Cr9Ir (C2/m)

Cr9Ir was built from V9Ir (C2/m; itself a constructed crystal) by replacing V by Cr.

The geometry is from PBEsol (VASP, 500 eV cutoff) under symmetry constraints. Values from the machine-learned potential PET-OMat-S follow a separate relaxation.

Computing times, on virtual CPUs of a shared Intel Xeon server
Method | k-points | One run
PBEsol (VASP) | 8×8×7 | not given
PET-OMat-S | n/a | under 1 s on 1 CPU
PBEsol+DMFT (w2dynamics) | 10×8×10 | 21 min on 16 CPUs
One run is the wall time to compute the 10-atom cell from scratch, at fixed geometry with those k-points, plus any analysis of its bands, orbitals and charges, which differs between methods. DMFT's k-points and times are for primitive cells, which can have fewer atoms, and one run covers its bands and all the iterations of its loop.

The spins were started parallel, and another order may lie lower.

The crystal is monoclinic (C2/m). Its primitive cell in extended XYZ format, in Å:
10
Lattice="6.0791 -1.9996 -0.0155 6.0791 1.9996 -0.0155 -1.3837 0 4.7734" pbc="T T T"
Cr 0 0 0
Cr 2.007 0 1.411
Cr 8.767 0 3.331
Cr 1.366 0 3.858
Cr 9.408 0 0.884
Cr 3.915 0 2.891
Cr 6.86 0 1.851
Cr 4.732 0 0.525
Cr 6.043 0 4.218
Ir -0.692 0 2.387

At 0 K, PET-OMat-S finds no imaginary vibration in a supercell of 80 atoms.

Property | Method and value
Formation energy (eV/atom) | PET-OMat-S gives 0.014
Volume per atom (Å³) | PET-OMat-S gives 11.93
Bulk modulus (GPa) | PET-OMat-S gives 210

Dynamical mean-field theory (PBEsol+DMFT in w2dynamics; U = 4.5 eV and J = 0.7 eV on Cr d) describes the paramagnet at 600 K. Such results depend on U and J. The paramagnet is a Fermi liquid. It has a mass enhancement of 1.3 and no large unscreened d moment.